Relaxed structures: Fm-3m TaC(100) on Fm-3m CoSi2(111)

6 cells of TaC(100) on 5 of CoSi2(111), with [01-1] along [1-21]; the film is strained by +3.2% and −0.7% in the plane and −0.1% along its normal. The learned potential PET-MAD placed the film on the substrate, for up to three pairs of terminations. DFT then relaxed up to 6 Å on each side of the interface, with the rest of the substrate held and the rest of the film rigid, and the same atoms of each slab alone.

The interface (36 C, 20 Co, 40 Si and 36 Ta atoms), relaxed in r2SCAN+rVV10:
132
Lattice="0 6.5009 0 -9.3832 -3.2504 0 0 0 38.4" pbc="T T F"
Si -5.635 -1.083 7.386
Si -7.512 2.168 7.386
Si -3.759 2.168 7.386
Si -0.005 2.168 7.386
Si -1.882 5.418 7.386
Co -7.511 -0.002 8.003
Co -3.757 -0.002 8.003
Co -0.004 -0.002 8.003
Co -5.634 3.248 8.003
Co -1.881 3.249 8.003
Si -7.51 -2.167 8.78
Si -5.634 1.083 8.78
Si -1.881 1.083 8.78
Si -3.757 4.333 8.78
Si -0.004 4.333 8.78
Si -7.509 0.002 10.304
Si -3.756 0.002 10.304
Si -0.003 0.001 10.304
Si -5.633 3.252 10.304
Si -1.879 3.252 10.304
Co -7.513 -2.167 11.076
Co -5.636 1.084 11.076
Co -1.883 1.084 11.076
Co -3.76 4.334 11.076
Co -0.007 4.334 11.076
Si -5.633 -1.083 11.844
Si -7.51 2.168 11.844
Si -3.757 2.168 11.844
Si -0.004 2.168 11.844
Si -1.88 5.418 11.844
Si -7.508 -2.185 13.375
Si -5.633 1.068 13.386
Si -1.885 1.073 13.377
Si -3.746 4.323 13.377
Si -0.001 4.318 13.386
Co -5.631 -1.116 14.123
Co 0 2.135 14.124
Co -3.759 2.161 14.149
Co -1.871 5.411 14.149
Co -7.508 2.169 14.151
Si -7.506 -0.011 14.864
Si -3.761 -0.009 14.88
Si -5.624 3.235 14.934
Si -1.867 3.24 14.881
Si -0.004 6.486 14.936
Si -9.378 -1.119 16.387
Si -5.628 -1.12 16.385
Si -7.505 2.146 16.431
Si -3.74 2.163 16.43
Si -1.884 5.415 16.428
Co -7.503 -0.013 17.145
Co -3.842 -0.014 17.161
Co -1.783 3.238 17.162
Co -5.588 3.227 17.289
Co -0.038 6.476 17.293
Si -7.503 -2.106 17.704
Si -9.315 1.055 17.943
Si -5.691 1.057 17.94
Si -2.014 1.132 17.896
Si -3.611 4.384 17.897
C -2.796 1.346 19.843
C -2.823 4.592 19.843
C -9.087 -1.862 19.929
C -5.915 -1.867 19.924
Ta -7.501 -0.314 19.92
C -9.072 1.337 19.875
C -5.931 1.338 19.873
Ta -4.322 -0.294 19.98
Ta -1.172 -0.257 20.045
Ta -7.503 3.043 19.994
Ta -4.451 2.992 20.045
Ta -1.293 2.953 19.982
C -7.508 -0.272 22.127
C -4.359 -0.279 22.136
C -1.222 -0.29 22.143
Ta -9.064 1.294 22.126
Ta -5.936 1.277 22.126
Ta -2.771 1.322 22.141
C -7.495 2.963 22.124
C -4.391 2.963 22.142
C -1.264 2.973 22.137
Ta -2.852 4.595 22.138
Ta -9.032 -1.874 22.155
Ta -5.968 -1.864 22.156
Ta -4.369 -0.288 24.337
Ta -1.242 -0.288 24.323
Ta -7.503 2.955 24.332
Ta -4.376 2.98 24.324
Ta -1.253 2.989 24.335
C -9.07 -1.904 24.373
C -5.942 -1.904 24.372
Ta -7.499 -0.278 24.356
C -9.061 1.34 24.359
C -5.933 1.341 24.358
C -2.81 1.348 24.362
C -2.811 4.597 24.363
Ta -9.066 -1.906 26.567
Ta -5.938 -1.906 26.567
C -7.502 -0.281 26.567
C -4.374 -0.281 26.567
C -1.246 -0.281 26.567
Ta -9.066 1.344 26.567
Ta -5.938 1.344 26.567
Ta -2.81 1.344 26.567
C -7.502 2.969 26.567
C -4.374 2.969 26.567
C -1.246 2.969 26.567
Ta -2.81 4.595 26.567
Ta -7.501 -0.283 28.734
Ta -4.373 -0.283 28.734
Ta -1.245 -0.283 28.734
Ta -7.501 2.968 28.734
Ta -4.373 2.968 28.734
Ta -1.245 2.968 28.734
C -9.064 -1.907 28.808
C -5.936 -1.907 28.808
C -9.064 1.344 28.808
C -5.936 1.344 28.808
C -2.809 1.344 28.808
C -2.809 4.594 28.808
Ta -9.061 -1.904 30.86
Ta -5.934 -1.904 30.86
Ta -9.061 1.346 30.86
Ta -5.934 1.346 30.86
Ta -2.806 1.346 30.86
Ta -2.806 4.597 30.86
C -7.497 -0.281 31.072
C -4.37 -0.281 31.072
C -1.242 -0.281 31.072
C -7.497 2.969 31.072
C -4.37 2.969 31.072
C -1.242 2.969 31.072

The strained slab of Fm-3m TaC(100) alone (36 C and 36 Ta atoms), relaxed in r2SCAN+rVV10:
72
Lattice="0 6.5009 0 -9.3832 -3.2504 0 0 0 25.6" pbc="T T F"
C -9.07 -1.908 7.202
C -5.942 -1.908 7.202
C -9.07 1.343 7.203
C -5.942 1.343 7.203
C -2.814 1.343 7.203
C -2.814 4.594 7.202
Ta -7.506 -0.282 7.394
Ta -4.378 -0.282 7.394
Ta -1.25 -0.282 7.395
Ta -7.506 2.968 7.395
Ta -4.379 2.968 7.395
Ta -1.251 2.968 7.394
Ta -9.07 -1.903 9.514
Ta -5.942 -1.903 9.513
C -7.506 -0.282 9.457
C -4.376 -0.282 9.457
C -1.249 -0.282 9.457
Ta -9.069 1.339 9.514
Ta -5.942 1.339 9.514
Ta -2.814 1.344 9.514
C -7.506 2.968 9.457
C -4.38 2.968 9.457
C -1.252 2.969 9.457
Ta -2.815 4.592 9.514
C -9.072 -1.907 11.71
C -5.941 -1.902 11.71
Ta -7.509 -0.281 11.666
Ta -4.376 -0.278 11.666
Ta -1.254 -0.281 11.666
C -9.068 1.35 11.71
C -5.943 1.344 11.71
C -2.813 1.349 11.71
Ta -7.503 2.974 11.665
Ta -4.38 2.972 11.665
Ta -1.247 2.975 11.666
C -2.816 4.594 11.71
Ta -9.07 -1.907 13.906
Ta -5.942 -1.907 13.906
C -7.506 -0.281 13.906
C -4.378 -0.282 13.906
C -1.25 -0.281 13.906
Ta -9.07 1.344 13.906
Ta -5.942 1.344 13.906
Ta -2.814 1.344 13.906
C -7.506 2.969 13.906
C -4.378 2.969 13.906
C -1.25 2.969 13.906
Ta -2.814 4.594 13.906
C -9.068 -1.907 16.146
C -5.94 -1.907 16.146
Ta -7.505 -0.283 16.072
Ta -4.377 -0.283 16.072
Ta -1.249 -0.283 16.072
C -9.068 1.343 16.146
C -5.94 1.343 16.146
C -2.813 1.343 16.146
Ta -7.505 2.968 16.072
Ta -4.377 2.967 16.072
Ta -1.249 2.967 16.072
C -2.813 4.594 16.146
Ta -9.065 -1.904 18.198
Ta -5.938 -1.905 18.198
Ta -9.065 1.346 18.198
Ta -5.938 1.346 18.198
Ta -2.81 1.346 18.198
Ta -2.81 4.596 18.198
C -7.501 -0.281 18.41
C -4.374 -0.281 18.41
C -1.246 -0.281 18.41
C -7.501 2.969 18.41
C -4.374 2.969 18.41
C -1.246 2.969 18.41
